Relaxed surfaces of OsRh15As8 (P-42m)

Miller indices refer to the conventional cell with roughly a = 5.7 Å, c = 11.4 Å. A slab's termination, or an adsorbate's site, needn't be the most stable one. Unless it was free, the lattice is the bulk crystal's, which may come from another functional.

A (112) slab (24 As, 3 Os and 45 Rh atoms), relaxed in RPBE with the first 40 atoms held:
72
Lattice="8.1684 0 0 0 14.1463 0 0 0 22.7264" pbc="T T F"
Rh 0 7.037 6.044
Rh 2.078 10.626 6.036
Rh 6.09 10.626 6.036
Rh 2.046 3.537 6.076
Rh 6.123 3.537 6.076
Rh 4.084 7.094 6.095
Rh 0 14.126 6.084
Rh 4.084 14.144 6.068
As 2.042 1.174 6.777
As 6.126 1.174 6.777
As 0 4.707 6.791
As 4.084 4.723 6.776
As 2.011 8.274 6.774
As 6.158 8.274 6.774
As 0 11.749 6.771
As 4.084 11.796 6.786
Rh 0 2.351 7.644
Rh 4.084 2.354 7.644
Rh 2.042 5.898 7.649
Rh 6.126 5.898 7.649
Os 0 9.435 7.62
Rh 2.039 12.964 7.65
Rh 6.129 12.964 7.65
Rh 4.084 9.432 7.657
Rh 2.042 1.177 9.284
Rh 6.126 1.177 9.284
Rh 0 4.718 9.287
Rh 4.084 4.7 9.275
Rh 2.042 8.251 9.284
Rh 6.126 8.251 9.284
Rh 0 11.801 9.294
Rh 4.084 11.783 9.281
As 0 2.358 10.115
As 4.084 2.354 10.121
As 2.067 5.904 10.126
As 6.102 5.904 10.126
As 0 9.432 10.09
As 4.084 9.404 10.13
As 2.046 12.966 10.118
As 6.122 12.966 10.118
Rh 0 0 10.945
Rh 0 7.068 10.948
Os 4.084 7.068 10.932
Rh 2.043 10.61 10.944
Rh 6.125 10.61 10.944
Rh 4.084 0 10.95
Rh 2.043 3.533 10.954
Rh 6.125 3.533 10.954
Rh 0 2.354 12.579
Rh 4.084 2.357 12.6
Rh 2.024 5.881 12.585
Rh 6.145 5.881 12.585
Rh 0 9.424 12.584
Rh 4.084 9.455 12.591
Rh 2.048 12.962 12.586
Rh 6.12 12.962 12.586
As 4.084 7.07 13.391
As 0 14.143 13.435
As 4.084 0.004 13.461
As 2.036 3.536 13.485
As 6.133 3.536 13.485
As 0 7.054 13.484
As 2.037 10.606 13.455
As 6.131 10.606 13.455
Rh 2.029 1.168 14.169
Rh 6.139 1.168 14.169
Os 0 4.702 14.158
Rh 4.084 4.732 14.168
Rh 2.054 8.244 14.157
Rh 6.115 8.244 14.157
Rh 0 11.795 14.157
Rh 4.084 11.791 14.17

A (112) slab with H added as an adsorbate (24 As, 1 H, 3 Os and 45 Rh atoms), relaxed in RPBE with the first 40 atoms held:
73
Lattice="8.1684 0 0 0 14.1463 0 0 0 22.7264" pbc="T T F"
Rh 0 7.037 6.044
Rh 2.078 10.626 6.036
Rh 6.09 10.626 6.036
Rh 2.046 3.537 6.076
Rh 6.123 3.537 6.076
Rh 4.084 7.094 6.095
Rh 0 14.126 6.084
Rh 4.084 14.144 6.068
As 2.042 1.174 6.777
As 6.126 1.174 6.777
As 0 4.707 6.791
As 4.084 4.723 6.776
As 2.011 8.274 6.774
As 6.158 8.274 6.774
As 0 11.749 6.771
As 4.084 11.796 6.786
Rh 0 2.351 7.644
Rh 4.084 2.354 7.644
Rh 2.042 5.898 7.649
Rh 6.126 5.898 7.649
Os 0 9.435 7.62
Rh 2.039 12.964 7.65
Rh 6.129 12.964 7.65
Rh 4.084 9.432 7.657
Rh 2.042 1.177 9.284
Rh 6.126 1.177 9.284
Rh 0 4.718 9.287
Rh 4.084 4.7 9.275
Rh 2.042 8.251 9.284
Rh 6.126 8.251 9.284
Rh 0 11.801 9.294
Rh 4.084 11.783 9.281
As 0 2.358 10.115
As 4.084 2.354 10.121
As 2.067 5.904 10.126
As 6.102 5.904 10.126
As 0 9.432 10.09
As 4.084 9.404 10.13
As 2.046 12.966 10.118
As 6.122 12.966 10.118
Rh 4.084 0 10.948
Rh 0 7.067 10.948
Os 4.084 7.073 10.937
Rh 2.043 10.61 10.94
Rh 6.125 10.61 10.94
Rh 0 14.144 10.945
Rh 2.039 3.538 10.958
Rh 6.13 3.538 10.957
Rh 0 2.335 12.59
Rh 4.084 2.345 12.598
Rh 2.032 5.892 12.595
Rh 6.137 5.892 12.595
Rh 0 9.437 12.579
Rh 4.084 9.463 12.588
Rh 2.047 12.957 12.585
Rh 6.121 12.957 12.584
As 4.084 7.09 13.397
As 0 14.125 13.44
As 2.062 3.518 13.476
As 6.107 3.517 13.476
As 0 7.097 13.475
As 2.041 10.613 13.453
As 6.128 10.613 13.452
As 4.084 14.139 13.458
Os 0 4.708 14.078
Rh 2.035 1.156 14.166
Rh 6.133 1.155 14.166
Rh 4.084 4.737 14.159
Rh 2.055 8.263 14.158
Rh 6.114 8.263 14.158
Rh 0 11.788 14.165
Rh 4.084 11.793 14.177
H 8.167 4.71 15.693

A (112) slab with S added as an adsorbate (24 As, 3 Os, 45 Rh and 1 S atoms), relaxed in RPBE with the first 40 atoms held:
73
Lattice="8.1684 0 0 0 14.1463 0 0 0 22.7264" pbc="T T F"
Rh 0 7.037 6.044
Rh 2.078 10.626 6.036
Rh 6.09 10.626 6.036
Rh 2.046 3.537 6.076
Rh 6.123 3.537 6.076
Rh 4.084 7.094 6.095
Rh 0 14.126 6.084
Rh 4.084 14.144 6.068
As 2.042 1.174 6.777
As 6.126 1.174 6.777
As 0 4.707 6.791
As 4.084 4.723 6.776
As 2.011 8.274 6.774
As 6.158 8.274 6.774
As 0 11.749 6.771
As 4.084 11.796 6.786
Rh 0 2.351 7.644
Rh 4.084 2.354 7.644
Rh 2.042 5.898 7.649
Rh 6.126 5.898 7.649
Os 0 9.435 7.62
Rh 2.039 12.964 7.65
Rh 6.129 12.964 7.65
Rh 4.084 9.432 7.657
Rh 2.042 1.177 9.284
Rh 6.126 1.177 9.284
Rh 0 4.718 9.287
Rh 4.084 4.7 9.275
Rh 2.042 8.251 9.284
Rh 6.126 8.251 9.284
Rh 0 11.801 9.294
Rh 4.084 11.783 9.281
As 0 2.358 10.115
As 4.084 2.354 10.121
As 2.067 5.904 10.126
As 6.102 5.904 10.126
As 0 9.432 10.09
As 4.084 9.404 10.13
As 2.046 12.966 10.118
As 6.122 12.966 10.118
Rh 0 7.067 10.942
Rh 2.044 10.613 10.932
Rh 6.124 10.613 10.932
Rh 4.084 14.138 10.943
Rh 0 0.014 10.962
Rh 2.033 3.541 10.951
Rh 6.135 3.541 10.951
Os 4.084 7.061 10.97
Rh 4.084 2.332 12.572
Rh 0 2.381 12.62
Rh 1.994 5.872 12.629
Rh 6.174 5.872 12.629
Rh 0 9.454 12.565
Rh 4.084 9.465 12.582
Rh 2.042 12.956 12.581
Rh 6.126 12.956 12.581
As 4.084 7.087 13.427
As 2.04 10.619 13.443
As 6.128 10.619 13.443
As 4.084 14.133 13.447
As 2.068 3.51 13.458
As 6.101 3.51 13.458
As 0 7.113 13.456
As 0 14.132 13.455
Rh 2.04 1.153 14.149
Rh 6.129 1.153 14.149
Rh 4.084 4.722 14.122
Rh 2.049 8.276 14.138
Rh 6.12 8.276 14.138
Os 0 4.707 14.232
Rh 0 11.793 14.164
Rh 4.084 11.794 14.17
S 0 4.706 16.345

A (112) slab with S added as an adsorbate (24 As, 3 Os, 45 Rh and 1 S atoms), relaxed in RPBE with the first 40 atoms held:
73
Lattice="8.1684 0 0 0 14.1463 0 0 0 22.7264" pbc="T T F"
Rh 0 7.037 6.044
Rh 2.078 10.626 6.036
Rh 6.09 10.626 6.036
Rh 2.046 3.537 6.076
Rh 6.123 3.537 6.076
Rh 4.084 7.094 6.095
Rh 0 14.126 6.084
Rh 4.084 14.144 6.068
As 2.042 1.174 6.777
As 6.126 1.174 6.777
As 0 4.707 6.791
As 4.084 4.723 6.776
As 2.011 8.274 6.774
As 6.158 8.274 6.774
As 0 11.749 6.771
As 4.084 11.796 6.786
Rh 0 2.351 7.644
Rh 4.084 2.354 7.644
Rh 2.042 5.898 7.649
Rh 6.126 5.898 7.649
Os 0 9.435 7.62
Rh 2.039 12.964 7.65
Rh 6.129 12.964 7.65
Rh 4.084 9.432 7.657
Rh 2.042 1.177 9.284
Rh 6.126 1.177 9.284
Rh 0 4.718 9.287
Rh 4.084 4.7 9.275
Rh 2.042 8.251 9.284
Rh 6.126 8.251 9.284
Rh 0 11.801 9.294
Rh 4.084 11.783 9.281
As 0 2.358 10.115
As 4.084 2.354 10.121
As 2.067 5.904 10.126
As 6.102 5.904 10.126
As 0 9.432 10.09
As 4.084 9.404 10.13
As 2.046 12.966 10.118
As 6.122 12.966 10.118
Rh 6.127 3.523 10.937
Rh 0.019 7.069 10.936
Os 4.071 7.072 10.927
Rh 6.126 10.605 10.933
Rh 0 0.01 10.957
Rh 4.086 0.014 10.96
Rh 2.046 3.539 10.954
Rh 2.045 10.6 10.962
Rh 6.139 5.886 12.511
Rh 0.059 2.39 12.613
Rh 4.035 2.403 12.637
Rh 8.123 9.437 12.604
Rh 4.138 9.462 12.618
Rh 6.125 12.936 12.579
Rh 2.049 12.963 12.586
Rh 2.045 5.798 12.652
As 6.141 3.453 13.398
As 0.068 7.087 13.399
As 4.035 7.103 13.36
As 0.007 14.14 13.442
As 4.087 0.01 13.458
As 2.046 10.622 13.467
As 6.134 10.591 13.492
As 2.032 3.554 13.611
Rh 6.141 1.14 14.15
Rh 2.051 8.28 14.14
Rh 2.039 1.157 14.193
Os 8 4.8 14.25
Rh 0.003 11.799 14.167
Rh 4.089 11.808 14.177
Rh 4.303 4.84 14.298
Rh 6.124 8.012 14.277
S 6.241 5.837 15.477
